Relaxed point defects in BaSi2 (P4332)

Each is one defect in a periodic cell, named by the atoms that it adds and removes. Nearby atoms may have rearranged, and its site needn't be the most stable one. Unless it was free, the lattice is the bulk crystal's, which may come from another functional.

One interstitial H atom (Ba16HSi32, charge +1), loosely relaxed in r2SCAN:
49
Lattice="6.7388 -6.7388 -6.7388 6.7388 6.7388 -6.7388 6.7388 -6.7388 6.7388" pbc="T T T"
Si 11.389 1.082 -11.27
Si 12.336 -1.124 -7.865
Ba 10.953 -4.241 -7.583
Ba 17.666 -4.239 -7.555
Si 7.301 -2.862 -7.301
Si 14.026 -2.826 -7.27
Si 10.613 -0.521 -6.241
Ba 7.522 0.844 -5.991
Ba 7.644 -5.916 -5.922
Ba 14.286 -5.862 -5.833
Si 8.982 4.456 -5.661
Si 8.975 -2.25 -5.647
Si 15.697 -2.309 -5.584
Si 11.208 1.124 -4.519
Si 11.226 -5.658 -4.444
Ba 12.435 -2.344 -4.285
Ba 5.96 -2.526 -4.223
Ba 5.911 4.183 -4.232
Si 16.488 -4.03 -3.989
Si 9.529 -3.94 -3.929
Si 9.518 2.785 -3.939
H 13.921 -4.055 -3.622
Si 6.246 -6.217 -2.814
Si 6.16 0.572 -2.843
Si 12.802 -6.272 -2.674
Ba 15.999 -7.578 -2.591
Ba 9.269 -7.636 -2.532
Ba 9.242 -0.823 -2.522
Si 14.575 -4.511 -2.36
Si 7.877 -4.498 -2.248
Si 7.837 2.247 -2.249
Si 12.311 -7.998 -1.094
Si 5.6 -1.115 -1.138
Si 12.346 -1.128 -1.141
Ba 4.212 -4.21 -0.908
Ba 10.932 -4.213 -0.847
Si 7.287 -2.794 -0.577
Si 14.062 -2.779 -0.6
Si 3.95 -0.586 0.544
Si 10.655 -7.358 0.567
Si 10.703 -0.598 0.556
Ba 7.592 -5.9 0.822
Si 8.959 -2.246 1.101
Si 11.202 -5.637 2.235
Ba 5.877 -2.545 2.531
Si 9.528 -3.935 2.806
Si 6.166 -6.163 3.917
Ba 9.272 -7.601 4.164
Si 7.867 -4.508 4.474

One interstitial H atom (Ba16HSi32, charge -1), loosely relaxed in r2SCAN:
49
Lattice="6.7388 -6.7388 -6.7388 6.7388 6.7388 -6.7388 6.7388 -6.7388 6.7388" pbc="T T T"
Si 11.24 1.129 -11.229
Si 12.866 0.503 -9.52
Ba 9.291 -0.85 -9.245
Si 12.351 -1.164 -7.851
Ba 10.952 -4.232 -7.526
Si 7.299 -2.808 -7.296
Si 14.025 -2.835 -7.295
Si 17.423 -7.306 -6.161
Si 10.658 -0.559 -6.158
Ba 7.577 -5.911 -5.887
Ba 14.379 -5.91 -5.889
Ba 7.611 0.87 -5.904
Si 8.982 -2.24 -5.602
Si 8.99 4.481 -5.617
Si 11.27 -5.659 -4.48
Si 11.219 1.13 -4.495
Ba 5.818 -2.428 -4.313
Ba 12.654 -9.256 -4.164
Ba 12.643 -2.53 -4.215
Ba 5.897 4.173 -4.198
Si 9.597 -3.967 -4.003
Si 16.304 -3.912 -3.931
Si 9.562 2.819 -3.917
Si 12.972 -6.186 -2.804
Si 6.191 0.561 -2.809
Si 12.92 0.555 -2.807
Ba 9.235 -7.618 -2.56
Ba 9.261 -0.868 -2.537
Ba 2.53 -0.837 -2.519
Si 7.699 -4.321 -2.377
Si 14.597 -11.254 -2.216
Si 14.621 -4.492 -2.245
Si 7.88 2.223 -2.236
H 8.63 -5.269 -1.517
Si 12.364 -7.839 -1.125
Si 5.63 -1.135 -1.137
Si 12.358 -1.123 -1.13
Ba 10.988 -4.191 -0.869
Ba 10.973 -10.955 -0.838
Ba 4.254 -4.195 -0.844
Si 14.044 -2.803 -0.577
Si 7.317 -2.764 -0.496
Si 10.631 -7.264 0.539
Si 3.952 -0.586 0.567
Ba 7.567 -5.871 0.853
Si 8.981 -8.978 1.117
Si 9.011 -2.251 1.177
Si 11.205 -5.611 2.238
Si 9.554 -3.941 2.841

One interstitial H atom (Ba16HSi32, atomic moments summing to 0.4 μB), loosely relaxed in r2SCAN:
49
Lattice="6.7388 -6.7388 -6.7388 6.7388 6.7388 -6.7388 6.7388 -6.7388 6.7388" pbc="T T T"
Si 11.39 1.077 -11.278
Si 12.341 -1.119 -7.871
Ba 10.952 -4.238 -7.579
Ba 17.666 -4.243 -7.545
Si 14.02 -2.828 -7.271
Si 10.604 -0.515 -6.247
Ba 7.516 0.845 -6.001
Ba 7.653 -5.919 -5.923
Ba 14.285 -5.855 -5.828
Si 15.706 -2.308 -5.584
Si 8.975 -2.242 -5.645
Si 8.981 4.456 -5.644
Si 11.225 -5.656 -4.451
Si 11.207 1.123 -4.527
Ba 12.438 -2.341 -4.292
Ba 5.956 -2.523 -4.227
Ba 5.905 4.185 -4.225
Si 16.495 -4.029 -3.998
Si 9.534 -3.937 -3.937
Si 9.523 2.775 -3.937
H 13.913 -4.037 -3.57
Si 6.254 -6.213 -2.82
Si 6.163 0.569 -2.839
Si 12.813 -6.286 -2.683
Ba 15.993 -7.57 -2.592
Ba 9.265 -7.64 -2.532
Ba 9.236 -0.821 -2.523
Si 14.594 -4.52 -2.331
Si 7.879 -4.501 -2.244
Si 7.841 2.237 -2.237
Si 12.31 -8.004 -1.106
Si 5.601 -1.113 -1.141
Si 12.35 -1.127 -1.142
Ba 4.212 -4.208 -0.912
Ba 10.931 -4.213 -0.853
Si 14.03 -9.607 -0.563
Si 7.28 -2.801 -0.58
Si 14.054 -2.777 -0.588
Si 3.941 -0.584 0.541
Si 10.647 -7.349 0.554
Si 10.692 -0.592 0.553
Ba 7.597 -5.896 0.817
Si 8.957 -2.245 1.107
Si 11.206 -5.634 2.223
Ba 5.873 -2.552 2.531
Si 9.532 -3.932 2.802
Si 6.173 -6.166 3.915
Ba 9.27 -7.607 4.16
Si 7.871 -4.514 4.477
